Relaxed surfaces of GaNb2Ti4AlH2 (C2)

Miller indices refer to the conventional cell with roughly a = 6.2 Å, b = 9.6 Å, c = 4.7 Å, beta = 90.0°. A slab's termination, or an adsorbate's site, needn't be the most stable one. Unless it was free, the lattice is the bulk crystal's, which may come from another functional.

A (010) slab (6 Al, 6 Ga, 12 H, 12 Nb and 24 Ti atoms), relaxed in r2SCAN with the first 24 atoms held:
60
Lattice="4.6513 0 0 -0.0064 12.3049 0 0 0 29.2244" pbc="T T F"
H 1.164 2.457 12.205
H 3.484 3.695 12.205
H 1.161 8.61 12.205
H 3.481 9.848 12.205
Ti 4.629 1.43 13.227
Ti 0.019 4.722 13.227
Ti 4.626 7.583 13.227
Ti 0.016 10.875 13.227
Nb 2.324 3.076 13.577
Nb 2.321 9.229 13.577
Al 2.326 0 13.769
Al 2.322 6.152 13.769
Ga -0.002 3.076 15.47
Ga -0.005 9.229 15.47
Nb 0 0 15.646
Nb -0.003 6.152 15.646
Ti 2.299 1.655 16.004
Ti 2.349 4.498 16.004
Ti 2.296 7.807 16.004
Ti 2.346 10.65 16.004
H 3.486 0.619 17.02
H 1.162 5.534 17.02
H 3.483 6.771 17.02
H 1.159 11.686 17.02
H 0.834 6.165 7.518
H 3.807 12.292 7.518
Ti 4.612 1.48 8.512
Ti 0.033 4.674 8.511
Ti 4.645 7.63 8.526
Ti 0 10.829 8.525
Nb 2.3 0.005 8.845
Nb 2.348 6.148 8.845
Al 2.323 3.076 8.899
Al 2.322 9.229 8.901
Ga 0 0.004 10.756
Nb -0.002 3.076 10.827
Ga 4.648 6.148 10.755
Nb -0.005 9.229 10.828
Ti 2.346 1.419 11.17
Ti 2.302 4.733 11.169
Ti 2.357 7.574 11.17
Ti 2.285 10.883 11.169
Ti 0.031 1.648 18.059
Ti 4.634 4.502 18.057
Ti 0.011 7.802 18.059
Ti 4.614 10.656 18.057
Nb 2.326 -0.001 18.398
Nb 2.322 6.152 18.398
Al 2.328 3.079 18.51
Al 2.317 9.225 18.51
Ga 0 -0.001 20.331
Ga -0.004 6.152 20.334
Nb 0.005 3.082 20.376
Nb 4.64 9.225 20.376
Ti 2.304 1.573 20.722
Ti 2.342 4.581 20.733
Ti 2.302 7.723 20.735
Ti 2.341 10.732 20.721
H 3.14 3.065 21.709
H 1.504 9.24 21.71

A (010) slab (3 Al, 3 Ga, 6 H, 6 Nb and 12 Ti atoms), relaxed in r2SCAN with the first 10 atoms held:
30
Lattice="4.6513 0 0 -0.0032 6.1525 0 0 0 28.2087" pbc="T T F"
H 1.164 2.457 12.205
H 3.484 3.695 12.205
Ti 4.629 1.43 13.227
Ti 0.019 4.722 13.227
Nb 2.324 3.076 13.577
Al 2.326 0 13.769
Ga -0.002 3.076 15.47
Nb 0 0 15.646
Ti 2.299 1.655 16.004
Ti 2.349 4.498 16.004
H 0.989 0.006 7.514
H 3.659 6.146 7.514
Ti 4.645 1.442 8.453
Ti 0.003 4.71 8.453
Nb 2.326 0 8.883
Al 2.324 3.076 8.912
Ga 0 0 10.737
Nb -0.002 3.076 10.799
Ti 2.357 1.429 11.203
Ti 2.291 4.723 11.203
H 3.493 0.623 17.028
H 1.156 5.529 17.028
Ti 0.024 1.653 18.064
Ti 4.624 4.499 18.064
Nb 2.326 0 18.396
Al 2.324 3.076 18.522
Ga 0 0 20.326
Nb -0.002 3.076 20.358
Ti 2.301 1.541 20.719
Ti 2.347 4.612 20.719

A (110) slab (3 Al, 3 Ga, 6 H, 6 Nb and 12 Ti atoms), relaxed in r2SCAN with the first 10 atoms held:
30
Lattice="4.6513 0 0 -0.0016 5.7136 0 0 0 29.0281" pbc="T T F"
Ti 2.299 4.102 12.575
Al 2.326 1.327 12.766
Ti 0.023 0.101 13.679
Nb 0 2.909 13.777
H 3.486 4.4 13.994
H 1.165 3.733 15.037
Nb 2.326 5.223 15.255
Ti 2.352 2.32 15.364
Ga 0.002 1.105 16.274
Ti 4.63 4.042 16.453
Ti 2.187 1.766 7.411
Al 2.335 4.668 7.641
Ti 0.055 3.454 8.481
Nb 0.009 0.59 8.596
H 3.459 2.071 8.662
H 1.153 1.329 9.911
Nb 2.337 2.821 10.035
Ti 2.381 5.671 10.162
Ga 0.018 4.418 11.088
Ti 4.622 1.654 11.29
Ti 2.293 0.777 17.731
Al 2.344 3.73 17.966
Ti 0.049 2.456 18.864
Nb 0.013 5.315 19.004
H 3.471 1.086 19.112
H 1.145 0.358 20.366
Nb 2.337 1.841 20.426
Ti 2.376 4.677 20.601
Ga 0.011 3.476 21.348
Ti 4.54 0.708 21.619

A (001) slab (3 Al, 3 Ga, 6 H, 6 Nb and 12 Ti atoms), relaxed in r2SCAN with the first 10 atoms held:
30
Lattice="5.7136 0 0 -2.4011 5.1846 0 0 0 27.5987" pbc="T T F"
H 1.333 2.066 12.041
Ti 1.642 0.651 13.228
Ga 4.419 0.83 13.206
Nb 0.51 3.328 13.206
Ti 3.415 3.425 13.184
H 2 3.11 14.371
Ti -0.079 1.742 15.506
Nb 2.824 1.85 15.532
Al -1.072 4.34 15.532
Ti 1.703 4.531 15.557
H 1.932 2.4 7.526
Ti 3.387 3.346 8.55
Ti 1.696 0.714 8.596
Ga 4.513 0.773 8.569
Nb 0.473 3.329 8.607
H 1.973 3.136 9.725
Ti -0.079 1.785 10.842
Nb 2.812 1.857 10.866
Al -1.085 4.347 10.857
Ti 1.665 4.53 10.907
H 1.332 1.969 16.71
Ga 4.475 0.8 17.818
Nb 0.555 3.32 17.834
Ti 3.451 3.382 17.937
Ti 1.717 0.631 17.96
H 1.803 2.553 19.095
Ti 0.097 1.682 20.036
Ti 1.849 4.414 20.032
Nb 3.122 1.671 20.167
Al -0.955 4.27 20.307

A (22-1) slab (5 Al, 5 Ga, 10 H, 10 Nb and 20 Ti atoms), relaxed in r2SCAN with the first 13 atoms held:
50
Lattice="5.7136 0 0 -2.3985 10.6518 0 0 0 24.6887" pbc="T T F"
H 2 6.595 10.507
Ga 4.419 4.467 11.931
Ti 3.416 9.775 11.918
Nb 0.511 9.746 12.013
Ti 4.102 1.734 12.108
Ti 1.642 4.398 12.098
Nb 2.824 6.995 12.173
Al 1.328 1.618 12.263
Ti -0.079 6.919 12.255
H 1.335 8.114 12.548
H 4.4 0.006 12.771
Ti 0.102 3.186 14.182
Ga -1.294 8.53 14.195
H 1.993 2.636 6.557
H 1.966 0.345 6.7
Ti 3.349 1.576 7.516
Ga 2.022 7.061 7.542
Nb 0.639 1.616 7.591
Ti 1.752 4.262 7.644
Ti -0.744 6.933 7.585
Nb 0.404 9.468 7.741
Al 4.667 4.059 7.789
Ti 3.316 9.448 7.854
Ti 3.444 5.732 9.621
Ga 4.431 0.419 9.694
Nb 0.528 5.677 9.713
Ti 1.625 0.324 9.791
Nb 2.797 2.905 9.838
Ti 1.719 8.36 9.916
Ti -0.036 2.825 10.007
Al -1.04 8.201 10.001
H 1.333 4.047 10.291
Nb 2.927 3.164 14.281
Ti 4.07 5.817 14.389
Ti 1.629 8.425 14.359
Ti 2.303 0.307 14.533
Nb 5.22 0.397 14.475
Al 1.305 5.677 14.521
H 3.732 1.525 14.807
H 4.452 4.119 14.988
Ga 1.114 1.982 16.406
Ti 0.018 7.297 16.39
Nb 2.966 7.193 16.481
Ti 4.03 1.861 16.593
Ti -1.552 9.795 16.609
Ti 2.337 4.398 16.659
Nb -0.647 4.463 16.689
Al 1.399 9.705 16.744
H -1.331 8.119 17.539
H 3.611 5.582 17.57

A (221) slab (5 Al, 5 Ga, 10 H, 10 Nb and 20 Ti atoms), relaxed in r2SCAN with the first 13 atoms held:
50
Lattice="5.7136 0 0 2.4037 10.6478 0 0 0 24.7017" pbc="T T F"
Al 1.073 0.078 10.5
Ti 2.483 5.422 10.517
H 6.784 8.607 11.92
H 3.715 0.495 12.139
Ti 2.3 1.684 12.441
Ga 3.699 6.988 12.433
Nb 5.205 1.618 12.516
Ti 4.014 4.212 12.585
Ti 6.475 6.882 12.579
Nb 5.294 9.515 12.675
Al 1.074 4.141 12.765
Ti 2.484 9.485 12.782
H 4.382 2.022 14.184
H 1.067 0.505 7.125
H 5.955 3.019 7.103
Nb 1.693 4.15 7.968
Ga 6.155 9.547 8.011
Ti 4.678 4.151 8.056
Ti 6.367 6.77 8.108
Ti 3.191 9.476 8.062
Nb 5.373 1.395 8.217
Ti 2.408 1.336 8.306
Al 3.46 6.608 8.255
H 1.125 4.501 9.687
H 6.115 7.072 9.911
Ga 3.685 2.923 10.208
Nb 1.889 8.21 10.214
Ti 4.673 8.275 10.154
Ti 4.004 0.198 10.337
Ti 0.737 2.803 10.297
Nb 5.301 5.438 10.4
H 3.705 4.563 14.384
Ga 1.335 0.406 14.684
Ti 2.333 5.772 14.673
Ti 4.096 0.273 14.802
Nb 5.181 5.694 14.822
Ti 4.025 8.279 14.886
Nb 2.914 2.934 14.983
Al 6.815 8.202 14.999
Ti 5.819 2.869 15.086
H 4.448 5.969 16.658
Ti 2.398 9.804 16.83
Ga 1.317 4.566 16.906
Nb 5.197 9.757 16.984
Ti 1.614 1.668 17.093
Ti 4.084 4.257 17.057
Nb 2.967 7.067 17.09
Al 4.385 1.507 17.241
Ti 5.8 7.056 17.196
H 4.384 8.181 18.051
